Relaxed crystal structures

Ba2DyCu3O7 (Pmmm), relaxed in r2SCAN:
{"group": "Pmmm", "cell": {"a": 3.818, "b": 3.866, "c": 11.631}, "sites": [["Ba", "2q", 0, 0, 0.3178], ["Dy", "1a", 0, 0, 0], ["Cu", "1h", 0.5, 0.5, 0.5], ["Cu", "2t", 0.5, 0.5, 0.1449], ["O", "1d", 0.5, 0, 0.5], ["O", "2r", 0, 0.5, 0.1218], ["O", "2s", 0.5, 0, 0.122], ["O", "2t", 0.5, 0.5, 0.341]]}

TlCuSe2 (I-42d), relaxed in r2SCAN:
{"group": "I-42d", "cell": {"a": 5.891, "c": 11.845}, "sites": [["Tl", "4a", 0, 0, 0], ["Cu", "4b", 0, 0, 0.5], ["Se", "8d", 0.2961, 0.25, 0.125]]}
